Relaxed structures from a DFT study of a Si dangling bond (backed by three O) near the interface of SiO2 on Si0.5Ge0.5(001) strained to Si

They can include metastable forms and reference structures, such as a clean host or a free molecule. Learned potentials proposed many of the starting structures, and made any amorphous part.

A reaction's end (FGe44H6O69Si89, net moment 1 μB), relaxed in r2SCAN:
209
Lattice="10.8886 0 0 0 10.8886 0 0.5626 0.159 30.5215" pbc="T T T"
O 2.869 8.165 0.138
O 8.382 2.675 0.249
Si 4.4 4.152 0.631
Si 1.694 7.095 0.59
Si 3.942 9.326 0.625
Si 1.325 1.243 0.705
Si 9.143 9.114 0.743
Si 7.286 1.549 0.758
Si 9.453 3.79 0.834
Si 7.506 7.357 0.756
Si 2.8 5.399 1.867
Ge 5.625 8.233 1.941
Ge 5.725 2.806 2.047
Si 8.317 5.502 1.992
Ge 0.141 8.242 1.965
Si 2.818 10.884 2.003
Si 8.28 10.828 2.115
Ge 0.108 2.636 2.171
Ge 4.207 6.768 3.304
Ge 4.223 1.394 3.359
Si 1.534 4.086 3.393
Ge 9.716 6.798 3.426
Si 1.494 9.561 3.43
Si 7.025 4.167 3.47
Si 6.881 9.558 3.483
Ge 9.622 1.27 3.557
Si 2.879 8.18 4.741
Si 2.89 2.77 4.787
Ge 0.173 5.4 4.849
Ge 5.558 5.439 4.83
Si 8.308 8.197 4.793
Si 8.324 2.77 4.854
Ge 0.147 10.815 4.928
Ge 5.534 10.902 4.87
Ge 1.551 1.388 6.224
Ge 6.966 1.399 6.246
Si 4.197 4.088 6.236
Ge 1.571 6.82 6.212
Ge 6.976 6.829 6.221
Si 4.157 9.514 6.218
Si 9.666 4.072 6.257
Si 9.614 9.489 6.271
Si 2.871 5.426 7.641
Si 8.301 5.412 7.619
Ge 0.15 8.172 7.639
Ge 5.578 8.217 7.633
Si 2.841 10.857 7.627
Si 8.291 10.87 7.643
Ge 0.162 2.747 7.665
Ge 5.586 2.777 7.656
Ge 4.183 1.361 9.015
Ge 9.65 6.77 9.031
Si 1.511 9.532 9.045
Ge 9.636 1.352 9.065
Si 1.549 4.086 9.054
Si 6.985 4.099 9.059
Ge 4.205 6.812 9.059
Si 6.95 9.553 9.053
Si 2.888 2.748 10.445
Si 2.854 8.212 10.45
Si 8.301 8.173 10.394
Ge 5.553 10.895 10.449
Si 8.306 2.758 10.47
Ge 5.603 5.421 10.472
Ge 11.034 5.386 10.454
Ge 11.024 10.845 10.477
Ge 1.539 6.785 11.845
Si 9.596 9.483 11.819
Ge 1.562 1.36 11.852
Ge 6.916 1.406 11.876
Si 4.222 4.074 11.868
Si 9.663 4.069 11.882
Ge 7.007 6.818 11.867
Si 4.169 9.574 11.855
Ge 10.958 8.119 13.213
Ge 5.585 8.247 13.198
Si 8.221 10.807 13.177
Ge 11.068 2.729 13.262
Si 2.909 5.416 13.253
Si 8.341 5.417 13.285
Si 2.864 10.89 13.321
Ge 5.561 2.796 13.374
Ge 9.608 1.249 14.506
Si 1.59 4.077 14.65
Ge 4.269 6.852 14.624
Si 1.459 9.447 14.557
Si 7.021 4.149 14.742
Si 6.911 9.54 14.671
Ge 4.172 1.394 14.823
Ge 9.64 6.778 14.762
Si 10.934 10.718 15.867
Si 8.373 2.657 15.967
Si 2.804 8.169 15.967
Ge 11.126 5.38 16.093
Ge 5.815 5.708 16.119
Si 8.257 8.231 16.079
Si 3.022 2.996 16.212
Ge 5.614 10.884 16.181
O 1.078 0.87 16.6
Si 10.079 3.601 17.25
Si 7.315 1.163 17.421
Si 4.233 4.597 17.355
Si 1.831 6.577 17.388
Si 3.976 9.6 17.367
Si 9.431 9.745 17.364
Si 0.81 2.001 17.73
O 2.301 2.657 17.705
Ge 6.937 7.179 17.775
O 3.069 5.631 17.907
O 8.415 10.928 17.914
H 3.06 10.553 18.055
O 5.011 3.963 18.639
H 9.651 3.991 18.605
O 6.81 2.001 18.73
O 1.113 7.203 18.708
O 9.994 8.952 18.689
Si 5.334 8.544 18.896
O 0.368 1.229 19.082
Si 6.323 3.398 19.386
O 7.546 4.472 19.419
O 9.597 6.394 19.439
Si 10.633 7.654 19.432
Si 8.015 6.023 19.647
O 5.95 9.826 19.745
O 4.747 7.513 20.041
Si 10.946 1.186 20.66
O 5.861 3.107 20.893
O 11.023 8.1 20.932
O 9.354 1.115 20.999
O 7.764 6.329 21.238
Si 5.667 10.375 21.249
O 0.733 10.72 21.248
O 4.697 0.773 21.315
O 0.674 2.532 21.29
O 3.276 2.927 21.528
Si 4.564 7.646 21.651
Si 4.75 2.328 21.758
O 1.602 4.923 21.938
Si 10.967 9.387 21.91
O 7.074 10.824 21.876
O 3.042 7.234 22.01
Si 1.817 3.315 22.096
O 4.932 9.174 22.064
Si 8.625 0.218 22.151
O 9.403 9.69 22.225
O 5.534 6.651 22.466
Si 7.038 6.108 22.678
Si 2.349 6.04 22.849
O 7.023 4.548 23.137
O 5.234 2.535 23.29
O 0.871 9.05 23.258
O 8.747 0.996 23.553
O 1.626 2.832 23.648
O 3.51 5.213 23.618
O 7.717 6.966 23.873
O 1.365 6.616 23.984
Si 6.238 3.51 24.115
H 1.147 1.412 24.289
H 2.062 3.332 24.356
Si 0.697 8.011 24.471
F 0.894 0.58 24.67
O 10.04 7.721 24.748
Si 8.114 1.219 25.015
O 7.23 2.574 24.972
O 5.383 4.385 25.178
Si 3.958 5.128 25.161
Si 8.599 7.216 25.209
O 7.213 10.807 25.418
O 2.783 4.211 25.82
O 4.062 6.59 25.819
O 1.38 8.552 25.813
O 8.73 5.813 26.026
O 9.324 1.455 26.053
O 7.983 8.371 26.173
O 5.463 8.838 26.198
Si 6.906 9.561 26.417
O 0.777 2.731 26.666
Si 4.568 7.679 26.912
Si 2.159 9.445 26.923
Si 2.064 3.584 27.131
Si 10.183 2.249 27.155
O 9.382 3.622 27.51
Si 8.993 5.199 27.503
O 3.282 8.416 27.568
O 3.147 2.632 27.853
O 5.314 4.172 27.924
O 6.936 10.18 27.922
O 5.44 6.852 28.01
O 1.67 4.807 28.099
O 1.098 9.946 28.054
O 5.412 1.468 28.248
O 10.214 6.049 28.185
O 10.395 1.21 28.387
O 7.63 5.371 28.352
Si 4.602 2.837 28.525
Si 6.044 5.468 28.6
Si 6.183 0.243 28.993
Si 0.606 5.555 29.056
Si 11.042 10.774 29.075
O 9.92 9.767 29.689
O 1.412 6.751 29.786
H 7.764 7.29 29.848
O 5.118 10.227 29.819
O 7.268 0.926 29.97
O 4.457 3.135 30.112
O 10.93 4.485 30.118
H 2.454 2.307 30.229
O 5.76 5.405 30.203
O 0.983 0.323 30.389

A reaction's end (FGe44H6O69Si89, net moment 1 μB), relaxed in r2SCAN:
209
Lattice="10.8886 0 0 0 10.8886 0 0.5626 0.159 30.5215" pbc="T T T"
Si 1.747 0.98 0.116
O 2.888 8.152 0.155
O 8.425 2.647 0.263
Si 4.37 4.114 0.633
Si 1.708 7.077 0.591
Si 9.127 9.078 0.746
Si 3.984 9.287 0.668
Si 7.311 1.532 0.753
Si 7.508 7.311 0.774
Si 9.508 3.742 0.85
Si 2.799 5.383 1.882
Ge 5.734 2.786 2.03
Si 8.347 5.463 2.005
Ge 0.141 8.223 1.953
Ge 5.643 8.182 1.99
Si 2.814 10.897 1.986
Si 8.281 10.801 2.116
Ge 0.131 2.633 2.254
Ge 4.204 6.739 3.33
Ge 4.227 1.391 3.351
Si 1.545 4.094 3.431
Ge 9.724 6.788 3.433
Si 1.483 9.565 3.405
Si 7.03 4.141 3.466
Si 6.889 9.543 3.501
Ge 9.623 1.234 3.566
Si 2.874 8.185 4.732
Si 2.907 2.765 4.801
Ge 5.569 5.413 4.841
Si 8.32 8.186 4.807
Si 8.325 2.754 4.859
Ge 0.177 5.409 4.877
Ge 0.151 10.794 4.941
Ge 5.531 10.895 4.871
Ge 1.558 1.377 6.224
Ge 1.578 6.833 6.227
Ge 6.983 6.815 6.226
Si 4.156 9.507 6.219
Ge 6.963 1.387 6.255
Si 4.208 4.076 6.255
Si 9.669 4.06 6.261
Si 9.621 9.475 6.289
Si 2.879 5.426 7.646
Si 8.306 5.4 7.627
Ge 5.581 8.207 7.632
Si 2.844 10.849 7.632
Ge 0.168 2.737 7.667
Ge 5.592 2.765 7.675
Ge 0.156 8.169 7.664
Si 8.294 10.861 7.65
Ge 4.183 1.35 9.025
Ge 9.654 6.759 9.04
Ge 9.64 1.346 9.07
Si 1.553 4.081 9.055
Si 6.991 4.092 9.071
Ge 4.212 6.808 9.066
Si 1.517 9.531 9.061
Si 6.951 9.543 9.055
Si 8.303 8.166 10.399
Si 2.89 2.744 10.451
Si 8.313 2.752 10.479
Ge 5.609 5.417 10.48
Ge 11.039 5.377 10.461
Si 2.862 8.208 10.459
Ge 11.029 10.845 10.487
Ge 5.557 10.886 10.454
Ge 1.546 6.777 11.849
Si 9.598 9.479 11.821
Ge 1.565 1.36 11.863
Ge 6.918 1.4 11.878
Si 4.226 4.069 11.872
Si 9.669 4.064 11.892
Ge 7.012 6.815 11.877
Si 4.175 9.57 11.865
Ge 10.962 8.114 13.211
Ge 5.591 8.244 13.208
Si 8.221 10.802 13.178
Ge 11.073 2.727 13.275
Si 2.914 5.411 13.26
Si 8.346 5.414 13.293
Si 2.869 10.889 13.328
Ge 5.566 2.792 13.378
Ge 9.604 1.245 14.508
Ge 4.273 6.848 14.629
Si 1.46 9.441 14.556
Si 1.596 4.077 14.661
Si 7.024 4.147 14.748
Si 6.918 9.539 14.679
Ge 4.177 1.394 14.829
Ge 9.648 6.778 14.765
Si 10.939 10.719 15.862
Si 8.376 2.656 15.972
Si 2.803 8.164 15.968
Ge 11.132 5.384 16.1
Ge 5.822 5.71 16.125
Si 8.274 8.237 16.084
Si 3.029 2.995 16.223
Ge 5.619 10.884 16.187
O 1.091 0.891 16.557
Si 10.084 3.604 17.25
Si 7.319 1.163 17.429
Si 4.24 4.601 17.362
Si 1.835 6.578 17.4
Si 3.977 9.594 17.362
Si 9.447 9.753 17.375
Si 0.812 1.996 17.711
O 2.305 2.649 17.713
Ge 6.956 7.181 17.778
O 3.075 5.634 17.915
O 8.417 10.926 17.92
H 3.062 10.544 18.055
O 5.024 3.969 18.642
H 9.661 3.991 18.608
O 6.818 2.005 18.736
O 1.123 7.207 18.723
O 10.005 8.959 18.701
Si 5.347 8.55 18.887
O 11.226 1.18 19.026
Si 6.335 3.404 19.392
O 7.559 4.476 19.423
O 9.609 6.411 19.477
Si 10.649 7.668 19.452
Si 8.025 6.027 19.66
O 5.937 9.855 19.719
O 4.785 7.52 20.045
Si 10.935 1.237 20.613
O 5.866 3.114 20.896
O 11.056 8.14 20.945
O 9.344 1.183 20.972
O 0.679 2.619 21.129
O 7.755 6.326 21.248
Si 5.643 10.419 21.215
O 4.651 0.801 21.277
O 0.713 10.786 21.252
O 3.265 2.986 21.491
Si 4.582 7.677 21.65
Si 4.718 2.354 21.735
O 7.046 10.906 21.824
O 1.599 4.983 21.872
Si 10.942 9.448 21.891
Si 1.785 3.362 22.034
O 3.054 7.281 21.992
O 4.943 9.211 22.047
Si 8.6 0.266 22.097
O 9.36 9.724 22.135
O 5.539 6.692 22.492
Si 7.031 6.111 22.688
Si 2.339 6.079 22.803
O 6.99 4.551 23.143
O 5.193 2.539 23.274
O 0.787 9.17 23.294
O 8.732 0.991 23.526
O 1.507 2.839 23.534
O 3.482 5.249 23.595
O 1.347 6.689 23.916
O 7.739 6.951 23.88
Si 6.197 3.505 24.107
H 1.974 3.223 24.283
Si 0.68 8.056 24.452
O 10.043 7.738 24.789
Si 8.087 1.211 24.983
O 7.19 2.557 24.955
Si 3.913 5.124 25.138
O 5.339 4.378 25.17
Si 8.602 7.207 25.223
O 7.202 10.789 25.397
O 2.737 4.207 25.783
O 4.021 6.58 25.821
O 1.403 8.6 25.776
O 9.323 1.452 25.993
O 8.742 5.807 26.043
O 7.969 8.359 26.178
O 5.453 8.814 26.215
Si 6.895 9.551 26.409
F 2.839 10.665 26.38
O 0.763 2.682 26.66
Si 4.554 7.652 26.914
Si 2.128 9.386 26.969
Si 10.158 2.227 27.129
Si 2.043 3.566 27.095
O 9.37 3.601 27.506
Si 8.986 5.181 27.518
O 3.271 8.403 27.573
O 3.139 2.634 27.816
O 5.325 4.113 27.94
O 6.95 10.181 27.905
O 5.409 6.805 28.009
O 1.642 4.788 28.064
O 1.06 9.893 28.059
O 10.198 6.024 28.225
O 10.33 1.144 28.329
O 5.387 1.422 28.29
O 7.616 5.352 28.355
Si 4.573 2.795 28.532
Si 6.028 5.426 28.602
Si 6.209 0.216 29.008
Si 0.615 5.529 29.061
Si 10.98 10.732 29.055
H 3.183 0.717 29.515
O 9.875 9.723 29.684
O 1.442 6.724 29.776
O 7.309 0.934 29.945
H 7.738 7.252 29.871
O 5.232 10.145 29.874
O 4.378 3.104 30.122
O 10.972 4.457 30.136
O 5.732 5.362 30.202
O 0.898 0.344 30.362
H 2.06 2.583 30.503

A reaction's end (FGe44H6O69Si89, net moment 1 μB), relaxed in r2SCAN:
209
Lattice="10.8886 0 0 0 10.8886 0 0.5626 0.159 30.5215" pbc="T T T"
O 2.866 8.168 0.131
O 8.378 2.675 0.263
Si 4.411 4.148 0.62
Si 1.696 7.089 0.582
Si 3.942 9.326 0.622
Si 1.329 1.263 0.715
Si 9.147 9.11 0.75
Si 7.285 1.549 0.776
Si 7.505 7.356 0.761
Si 9.435 3.796 0.861
Si 2.805 5.394 1.858
Ge 5.623 8.234 1.943
Si 8.303 5.505 2.014
Ge 0.145 8.233 1.965
Si 2.818 10.886 2.002
Ge 5.724 2.809 2.056
Si 8.283 10.825 2.123
Ge 0.101 2.64 2.184
Ge 4.206 6.765 3.303
Ge 4.221 1.395 3.363
Si 1.537 4.089 3.394
Ge 9.716 6.799 3.435
Si 1.495 9.559 3.429
Si 7.017 4.167 3.488
Si 6.881 9.556 3.487
Ge 9.621 1.269 3.567
Si 2.879 8.179 4.741
Si 2.889 2.771 4.791
Ge 5.551 5.44 4.84
Si 8.308 8.197 4.8
Si 8.322 2.769 4.863
Ge 0.176 5.401 4.854
Ge 0.149 10.811 4.932
Ge 5.534 10.903 4.873
Ge 1.551 1.387 6.228
Si 4.192 4.088 6.243
Ge 1.572 6.822 6.217
Ge 6.975 6.829 6.227
Si 4.157 9.513 6.22
Ge 6.964 1.399 6.254
Si 9.668 4.071 6.262
Si 9.614 9.49 6.277
Si 2.869 5.427 7.647
Si 8.302 5.412 7.623
Ge 0.151 8.172 7.646
Ge 5.578 8.218 7.637
Si 2.841 10.856 7.629
Si 8.291 10.87 7.649
Ge 0.162 2.746 7.67
Ge 5.584 2.777 7.662
Ge 4.181 1.36 9.019
Ge 9.651 6.769 9.035
Ge 9.636 1.353 9.07
Si 1.548 4.085 9.059
Si 6.985 4.099 9.064
Ge 4.206 6.813 9.064
Si 1.512 9.532 9.051
Si 6.95 9.552 9.057
Si 8.301 8.173 10.398
Si 2.888 2.748 10.45
Si 8.306 2.758 10.476
Ge 5.604 5.422 10.477
Ge 11.033 5.385 10.459
Si 2.856 8.212 10.455
Ge 11.025 10.846 10.482
Ge 5.552 10.895 10.452
Ge 1.541 6.782 11.849
Si 9.596 9.483 11.822
Ge 1.562 1.362 11.859
Ge 6.914 1.406 11.878
Si 4.222 4.074 11.872
Si 9.664 4.069 11.889
Ge 7.009 6.819 11.873
Si 4.171 9.575 11.861
Ge 10.959 8.117 13.213
Ge 5.588 8.25 13.205
Si 8.217 10.807 13.177
Ge 11.069 2.729 13.271
Si 2.909 5.415 13.259
Si 8.342 5.419 13.291
Si 2.865 10.891 13.327
Ge 5.562 2.796 13.378
Ge 9.601 1.248 14.506
Ge 4.271 6.852 14.626
Si 1.459 9.444 14.557
Si 1.592 4.077 14.66
Si 7.022 4.148 14.746
Si 6.915 9.542 14.679
Ge 4.173 1.396 14.829
Ge 9.643 6.78 14.767
Si 10.934 10.72 15.862
Si 8.375 2.659 15.972
Si 2.805 8.169 15.967
Ge 11.128 5.384 16.1
Ge 5.819 5.71 16.121
Si 8.269 8.239 16.087
Si 3.022 2.994 16.224
Ge 5.617 10.889 16.187
O 1.084 0.895 16.555
Si 10.081 3.604 17.255
Si 7.317 1.167 17.43
Si 4.235 4.601 17.358
Si 1.834 6.581 17.393
Si 3.979 9.599 17.365
Si 9.443 9.755 17.378
Si 0.807 1.993 17.716
O 2.3 2.647 17.716
Ge 6.95 7.177 17.777
O 3.071 5.635 17.909
O 8.414 10.93 17.921
H 3.062 10.548 18.057
O 5.02 3.974 18.639
H 9.649 3.991 18.61
O 6.816 2.009 18.738
O 1.123 7.214 18.714
O 10.002 8.963 18.706
Si 5.339 8.54 18.892
O 11.223 1.164 19.026
Si 6.324 3.405 19.397
O 7.549 4.478 19.44
Si 10.65 7.668 19.449
O 9.611 6.41 19.465
Si 8.027 6.029 19.658
O 5.948 9.823 19.741
O 4.747 7.506 20.031
Si 10.939 1.215 20.614
O 5.841 3.11 20.893
O 11.065 8.13 20.943
O 9.348 1.14 20.978
O 0.682 2.598 21.128
O 7.773 6.347 21.245
Si 5.662 10.37 21.246
O 4.693 0.766 21.317
O 0.735 10.772 21.259
O 3.264 2.897 21.587
Si 4.559 7.633 21.641
Si 4.747 2.319 21.774
O 1.589 4.914 21.928
Si 10.974 9.43 21.901
O 7.071 10.829 21.864
O 3.037 7.22 21.994
Si 8.621 0.233 22.122
Si 1.778 3.297 22.088
O 4.932 9.162 22.057
O 9.401 9.704 22.183
O 5.529 6.637 22.453
Si 7.034 6.107 22.675
Si 2.344 6.021 22.836
O 7.041 4.547 23.129
O 5.277 2.515 23.291
O 0.844 9.143 23.294
O 8.758 0.99 23.535
O 1.477 2.85 23.606
O 3.507 5.221 23.616
O 1.354 6.653 23.943
O 7.693 6.975 23.878
H 2.068 2.274 24.104
Si 6.257 3.511 24.114
Si 0.677 8.023 24.443
O 10.022 7.738 24.721
Si 8.141 1.23 25.001
O 7.267 2.591 24.977
F 3.192 1.144 25.118
O 5.398 4.393 25.163
Si 3.966 5.133 25.151
Si 8.59 7.22 25.2
O 7.244 10.823 25.431
H 2.94 0.428 25.688
O 4.11 6.628 25.762
O 1.346 8.558 25.808
O 2.829 4.289 25.906
O 9.39 1.443 26.006
O 8.741 5.819 26.015
O 7.988 8.373 26.177
O 5.474 8.878 26.213
Si 6.931 9.578 26.426
O 0.819 2.681 26.659
Si 4.599 7.68 26.883
Si 2.13 9.385 26.945
Si 10.211 2.248 27.132
Si 2.089 3.569 27.125
O 9.407 3.62 27.478
Si 9.007 5.196 27.487
O 3.296 8.415 27.543
O 3.16 2.605 27.861
O 5.333 4.158 27.915
O 6.972 10.182 27.936
O 5.451 6.844 27.989
O 1.646 4.738 28.146
O 1.114 9.958 28.063
O 5.432 1.454 28.24
O 10.226 6.045 28.172
O 7.644 5.361 28.338
O 10.384 1.2 28.369
Si 4.618 2.824 28.515
Si 6.056 5.458 28.585
Si 6.197 0.238 28.999
Si 0.602 5.542 29.065
Si 11.04 10.787 29.084
O 9.935 9.766 29.695
O 1.424 6.748 29.769
O 5.123 10.217 29.81
H 7.771 7.278 29.853
O 7.268 0.923 29.989
O 4.485 3.121 30.106
O 10.896 4.52 30.152
O 5.766 5.403 30.188
H 2.464 2.34 30.254
O 0.992 0.351 30.379

A reaction's end (FGe44H6O69Si89, net moment 1 μB), relaxed in r2SCAN:
209
Lattice="10.8886 0 0 0 10.8886 0 0.5626 0.159 30.5215" pbc="T T T"
O 2.869 8.162 0.132
O 8.387 2.673 0.262
Si 4.398 4.143 0.633
Si 1.695 7.09 0.584
Si 3.944 9.322 0.62
Si 1.315 1.252 0.713
Si 7.29 1.549 0.771
Si 9.454 3.791 0.844
Si 7.502 7.353 0.764
Si 9.138 9.107 0.751
Si 2.802 5.399 1.868
Ge 5.623 8.235 1.946
Si 8.316 5.502 1.999
Ge 0.143 8.236 1.962
Si 2.816 10.883 1.995
Ge 5.724 2.804 2.054
Si 8.284 10.825 2.123
Ge 0.115 2.649 2.184
Ge 4.209 6.768 3.306
Ge 4.22 1.391 3.359
Si 1.54 4.095 3.404
Ge 9.717 6.798 3.43
Si 1.496 9.559 3.427
Si 7.025 4.165 3.476
Si 6.882 9.559 3.488
Ge 9.628 1.272 3.56
Si 2.881 8.181 4.742
Si 2.894 2.771 4.791
Ge 5.561 5.441 4.834
Si 8.311 8.198 4.796
Si 8.327 2.77 4.857
Ge 0.175 5.406 4.857
Ge 0.153 10.815 4.929
Ge 5.534 10.904 4.873
Ge 1.555 1.389 6.226
Ge 6.968 1.401 6.248
Si 4.2 4.09 6.239
Ge 1.574 6.826 6.217
Ge 6.98 6.83 6.224
Si 4.159 9.516 6.22
Si 9.669 4.073 6.261
Si 9.618 9.492 6.273
Si 2.875 5.43 7.643
Si 8.305 5.415 7.622
Ge 0.155 8.177 7.644
Ge 5.582 8.22 7.634
Si 2.845 10.86 7.63
Si 8.295 10.873 7.645
Ge 0.166 2.75 7.667
Ge 5.591 2.78 7.659
Ge 4.187 1.364 9.017
Ge 9.655 6.773 9.033
Si 1.516 9.536 9.05
Ge 9.64 1.355 9.067
Si 1.553 4.089 9.056
Si 6.99 4.102 9.063
Ge 4.211 6.816 9.06
Si 6.954 9.556 9.054
Si 2.894 2.752 10.447
Si 8.306 8.177 10.396
Si 8.312 2.762 10.474
Ge 5.609 5.427 10.474
Ge 11.039 5.39 10.457
Si 2.861 8.216 10.453
Ge 5.559 10.899 10.45
Ge 11.03 10.851 10.479
Ge 1.547 6.788 11.847
Si 9.602 9.488 11.819
Ge 1.567 1.366 11.856
Ge 6.921 1.41 11.877
Si 4.227 4.08 11.868
Si 9.67 4.073 11.886
Ge 7.014 6.823 11.87
Si 4.176 9.579 11.858
Ge 10.966 8.125 13.21
Ge 5.593 8.254 13.201
Si 8.227 10.812 13.176
Ge 11.076 2.735 13.268
Si 2.916 5.42 13.257
Si 8.348 5.423 13.288
Si 2.87 10.897 13.324
Ge 5.568 2.803 13.374
Ge 9.612 1.253 14.507
Ge 4.276 6.858 14.625
Si 1.463 9.452 14.557
Si 1.598 4.083 14.658
Si 7.027 4.154 14.744
Si 6.923 9.545 14.674
Ge 4.177 1.405 14.824
Ge 9.652 6.785 14.76
Si 10.941 10.726 15.869
Si 8.383 2.665 15.968
Si 2.808 8.174 15.966
Ge 11.135 5.391 16.097
Ge 5.824 5.715 16.12
Si 8.278 8.241 16.08
Si 3.027 3.001 16.223
Ge 5.627 10.898 16.175
O 1.088 0.89 16.582
Si 10.086 3.613 17.251
Si 7.325 1.171 17.423
Si 4.24 4.607 17.359
Si 1.838 6.587 17.396
Si 3.987 9.611 17.35
Si 9.447 9.755 17.376
Si 0.811 2.005 17.727
O 2.305 2.659 17.716
Ge 6.967 7.178 17.774
O 3.078 5.642 17.911
O 8.417 10.93 17.92
H 3.079 10.556 18.06
O 5.025 3.979 18.641
H 9.652 4.003 18.604
O 6.818 2.01 18.73
O 1.125 7.215 18.719
O 10.003 8.96 18.704
Si 5.358 8.555 18.862
O 11.23 1.207 19.054
Si 6.33 3.405 19.393
O 7.553 4.478 19.443
O 9.614 6.409 19.471
Si 10.652 7.668 19.453
Si 8.032 6.028 19.668
O 5.948 9.837 19.735
O 4.77 7.523 20.007
Si 10.924 1.228 20.639
O 5.849 3.097 20.889
O 11.06 8.129 20.948
O 9.328 1.163 20.982
O 0.664 2.596 21.195
Si 5.645 10.409 21.218
O 4.645 0.78 21.299
O 7.776 6.335 21.259
O 0.7 10.769 21.262
O 3.256 2.965 21.523
Si 4.562 7.631 21.606
Si 4.715 2.341 21.749
O 1.582 4.955 21.944
Si 10.933 9.428 21.905
O 7.034 10.876 21.866
O 3.043 7.232 21.954
O 4.901 9.188 22.04
Si 8.599 0.241 22.113
Si 1.78 3.336 22.09
O 9.345 9.695 22.128
O 5.532 6.666 22.441
Si 7.026 6.105 22.686
Si 2.352 6.063 22.84
O 6.996 4.542 23.128
O 5.222 2.514 23.278
O 0.768 9.163 23.311
O 8.761 0.96 23.542
H 4.04 9.427 23.504
O 1.536 2.799 23.59
O 3.512 5.236 23.61
O 7.661 6.96 23.904
O 1.412 6.71 23.969
Si 6.224 3.49 24.105
H 1.99 3.208 24.335
F 3.504 9.303 24.269
Si 0.67 8.051 24.476
O 10.021 7.656 24.677
O 7.237 2.557 24.945
Si 8.126 1.206 25.001
O 5.365 4.349 25.172
Si 3.949 5.115 25.154
Si 8.593 7.2 25.209
O 7.231 10.798 25.426
O 2.77 4.209 25.815
O 4.085 6.568 25.823
O 1.234 8.589 25.876
O 9.359 1.445 26.016
O 8.718 5.8 26.031
O 8.035 8.379 26.183
O 5.514 8.816 26.231
Si 6.943 9.554 26.437
O 0.786 2.695 26.672
Si 4.574 7.673 26.902
Si 2.126 9.447 26.93
Si 2.067 3.569 27.122
Si 10.183 2.239 27.15
O 9.376 3.608 27.501
Si 8.986 5.188 27.506
O 3.272 8.419 27.519
O 3.157 2.623 27.845
O 5.319 4.166 27.928
O 6.974 10.19 27.934
O 5.42 6.848 28.028
O 1.661 4.783 28.099
O 1.131 9.956 28.122
O 10.211 6.033 28.185
O 5.422 1.462 28.253
O 10.369 1.19 28.378
O 7.627 5.367 28.358
Si 4.606 2.83 28.525
Si 6.038 5.466 28.606
Si 6.195 0.24 28.999
Si 0.607 5.542 29.054
Si 11.026 10.775 29.099
O 9.906 9.755 29.695
O 1.419 6.739 29.779
O 5.129 10.215 29.813
H 7.761 7.284 29.855
O 7.269 0.928 29.985
O 4.452 3.129 30.114
O 10.929 4.482 30.125
H 2.442 2.29 30.212
O 5.761 5.396 30.21
O 0.917 0.353 30.433
